Relaxed crystal structures

SrZnSn5 (I4/mmm), relaxed in r2SCAN:
{"group": "I4/mmm", "cell": {"a": 7.319, "c": 15.047}, "sites": [["Sr", "4c", 0, 0.5, 0], ["Zn", "4d", 0, 0.5, 0.25], ["Sn", "4e", 0, 0, 0.0976], ["Sn", "16m", 0.2144, 0.2144, 0.3445]]}

SrZnSn5 (Cmc21), relaxed in r2SCAN:
{"group": "Cmc2_1", "cell": {"a": 4.628, "b": 12.439, "c": 14.801}, "sites": [["Sr", "4a", 0, 0.2653, 0.25], ["Zn", "4a", 0, 0.5414, 0.3209], ["Sn", "4a", 0, 0.5818, 0.1428], ["Sn", "4a", 0, 0.222, 0.5369], ["Sn", "4a", 0, 0.2761, 0.921], ["Sn", "4a", 0, -0.0066, 0.5491], ["Sn", "4a", 0, 0.0521, 0.8587]]}

SrZnSn5 (R3m), relaxed in r2SCAN:
{"group": "R3m", "cell": {"a": 4.62, "c": 36.589}, "sites": [["Sr", "3a", 0, 0, 0], ["Zn", "3a", 0, 0, 0.3906], ["Sn", "3a", 0, 0, 0.7268], ["Sn", "3a", 0, 0, 0.8051], ["Sn", "3a", 0, 0, 0.1652], ["Sn", "3a", 0, 0, 0.2432], ["Sn", "3a", 0, 0, 0.6071]]}

SrZnSn5 (P1), relaxed in r2SCAN:
{"group": "P1", "cell": {"a": 6.483, "b": 6.471, "c": 6.239, "alpha": 88.53, "beta": 92.22, "gamma": 120.57}, "sites": [["Sr", "1a", 0.92, 0.84, 0.26], ["Sn", "1a", 0.2817, 0.5115, 0.2987], ["Sn", "1a", 0.7962, 0.2519, 0.4592], ["Zn", "1a", 0.5672, 0.8019, 0.6172], ["Sn", "1a", 0.7969, 0.5793, 0.764], ["Sn", "1a", 0.289, 0.7796, 0.9184], ["Sn", "1a", 0.4984, 0.2585, 0.0992]]}

SrZnSn5 (Cc), relaxed in r2SCAN:
{"group": "Cc", "cell": {"a": 8.931, "b": 8.965, "c": 12.03, "beta": 109.84}, "sites": [["Sr", "4a", 0.6625, 0.3556, 0.3], ["Zn", "4a", 0.0003, 0.1038, 0.0713], ["Sn", "4a", 0.4824, 0.1028, 0.0698], ["Sn", "4a", 0.8135, 0.0349, 0.1932], ["Sn", "4a", 0.279, 0.2084, 0.1981], ["Sn", "4a", 0.0089, 0.1281, 0.441], ["Sn", "4a", 0.3411, 0.173, 0.4496]]}

SrZnSn5 (P3m1), relaxed in r2SCAN:
{"group": "P3m1", "cell": {"a": 4.63, "c": 133.793}, "sites": [["Sr", "1a", 0, 0, 0], ["Sr", "1a", 0, 0, 0.0341], ["Sr", "1a", 0, 0, 0.0685], ["Sr", "1a", 0, 0, 0.1028], ["Sr", "1a", 0, 0, 0.137], ["Sr", "1a", 0, 0, 0.1713], ["Sr", "1a", 0, 0, 0.2056], ["Sr", "1a", 0, 0, 0.2399], ["Sr", "1a", 0, 0, 0.2742], ["Sr", "1a", 0, 0, 0.3084], ["Sr", "1a", 0, 0, 0.3425], ["Zn", "1b", "1/3", "2/3", 0.0167], ["Zn", "1c", "2/3", "1/3", 0.0512], ["Zn", "1b", "1/3", "2/3", 0.0856], ["Zn", "1c", "2/3", "1/3", 0.1199], ["Zn", "1b", "1/3", "2/3", 0.1542], ["Zn", "1c", "2/3", "1/3", 0.1885], ["Zn", "1b", "1/3", "2/3", 0.2227], ["Zn", "1c", "2/3", "1/3", 0.257], ["Zn", "1b", "1/3", "2/3", 0.2913], ["Zn", "1c", "2/3", "1/3", 0.3256], ["Zn", "1b", "1/3", "2/3", 0.3577], ["Sn", "1c", "2/3", "1/3", 0.0172], ["Sn", "1b", "1/3", "2/3", 0.0514], ["Sn", "1c", "2/3", "1/3", 0.0856], ["Sn", "1b", "1/3", "2/3", 0.1199], ["Sn", "1c", "2/3", "1/3", 0.1542], ["Sn", "1b", "1/3", "2/3", 0.1885], ["Sn", "1c", "2/3", "1/3", 0.2228], ["Sn", "1b", "1/3", "2/3", 0.2571], ["Sn", "1c", "2/3", "1/3", 0.2914], ["Sn", "1b", "1/3", "2/3", 0.3257], ["Sn", "1c", "2/3", "1/3", 0.3586], ["Sn", "1c", "2/3", "1/3", 0.38], ["Sn", "1b", "1/3", "2/3", 0.3873], ["Sn", "1b", "1/3", "2/3", 0.4086], ["Sn", "1a", 0, 0, 0.4157], ["Sn", "1a", 0, 0, 0.4369], ["Sn", "1c", "2/3", "1/3", 0.4441], ["Sn", "1c", "2/3", "1/3", 0.4653], ["Sn", "1b", "1/3", "2/3", 0.4724], ["Sn", "1b", "1/3", "2/3", 0.4937], ["Sn", "1a", 0, 0, 0.5008], ["Sn", "1a", 0, 0, 0.522], ["Sn", "1c", "2/3", "1/3", 0.5292], ["Sn", "1c", "2/3", "1/3", 0.5504], ["Sn", "1b", "1/3", "2/3", 0.5575], ["Sn", "1b", "1/3", "2/3", 0.5788], ["Sn", "1a", 0, 0, 0.5859], ["Sn", "1a", 0, 0, 0.6071], ["Sn", "1c", "2/3", "1/3", 0.6142], ["Sn", "1c", "2/3", "1/3", 0.6355], ["Sn", "1b", "1/3", "2/3", 0.6426], ["Sn", "1b", "1/3", "2/3", 0.6639], ["Sn", "1a", 0, 0, 0.671], ["Sn", "1a", 0, 0, 0.6922], ["Sn", "1c", "2/3", "1/3", 0.6993], ["Sn", "1c", "2/3", "1/3", 0.7206], ["Sn", "1b", "1/3", "2/3", 0.7277], ["Sn", "1b", "1/3", "2/3", 0.7489], ["Sn", "1a", 0, 0, 0.7561], ["Sn", "1a", 0, 0, 0.7773], ["Sn", "1c", "2/3", "1/3", 0.7844], ["Sn", "1c", "2/3", "1/3", 0.8057], ["Sn", "1b", "1/3", "2/3", 0.8128], ["Sn", "1b", "1/3", "2/3", 0.834], ["Sn", "1a", 0, 0, 0.8412], ["Sn", "1a", 0, 0, 0.8624], ["Sn", "1c", "2/3", "1/3", 0.8695], ["Sn", "1c", "2/3", "1/3", 0.8908], ["Sn", "1b", "1/3", "2/3", 0.8979], ["Sn", "1b", "1/3", "2/3", 0.9191], ["Sn", "1a", 0, 0, 0.9263], ["Sn", "1a", 0, 0, 0.9475], ["Sn", "1c", "2/3", "1/3", 0.9546], ["Sn", "1c", "2/3", "1/3", 0.9759], ["Sn", "1b", "1/3", "2/3", 0.9841]]}

SrZnSn5 (Cmc21), relaxed in r2SCAN:
{"group": "Cmc2_1", "cell": {"a": 4.702, "b": 20.948, "c": 9.014}, "sites": [["Sr", "4a", 0, 0.0915, 0.75], ["Zn", "4a", 0, 0.0572, 0.4103], ["Sn", "4a", 0, 0.0524, 0.1021], ["Sn", "4a", 0, 0.6175, 0.4815], ["Sn", "4a", 0, 0.631, 0.0297], ["Sn", "4a", 0, 0.7178, 0.2699], ["Sn", "4a", 0, 0.7046, 0.7468]]}

SrZnSn5 (Cmc21), relaxed in r2SCAN:
{"group": "Cmc2_1", "cell": {"a": 4.653, "b": 12.692, "c": 14.496}, "sites": [["Sr", "4a", 0, 0.3153, 0.26], ["Sn", "4a", 0, 0.6014, 0.3267], ["Sn", "4a", 0, 0.5558, 0.1351], ["Sn", "4a", 0, 0.2717, 0.5123], ["Zn", "4a", 0, 0.221, 0.927], ["Sn", "4a", 0, 0.0584, 0.5763], ["Sn", "4a", 0, 0.0145, 0.8869]]}

SrZnSn5 (C2/m), relaxed in r2SCAN:
{"group": "C2/m", "cell": {"a": 39.338, "b": 4.614, "c": 4.754, "beta": 89.19}, "sites": [["Sr", "4i", 0.6786, 0, 0.2901], ["Zn", "4i", 0.21, 0, 0.7323], ["Sn", "4i", 0.0204, 0, 0.2478], ["Sn", "4i", 0.5625, 0, 0.2298], ["Sn", "4i", 0.6037, 0, 0.7295], ["Sn", "4i", 0.1444, 0, 0.8471], ["Sn", "4i", 0.2499, 0, 0.2326]]}

SrZnSn5 (Pbam), relaxed in r2SCAN:
{"group": "Pbam", "cell": {"a": 12.987, "b": 14.17, "c": 4.691}, "sites": [["Sr", "4g", 0.1648, 0.0214, 0], ["Zn", "4g", 0.0064, 0.1944, 0], ["Sn", "4g", 0.113, 0.6582, 0], ["Sn", "4g", 0.1955, 0.2628, 0], ["Sn", "4h", 0.0255, 0.8952, 0.5], ["Sn", "4h", 0.1027, 0.5396, 0.5], ["Sn", "4h", 0.2396, 0.3723, 0.5]]}
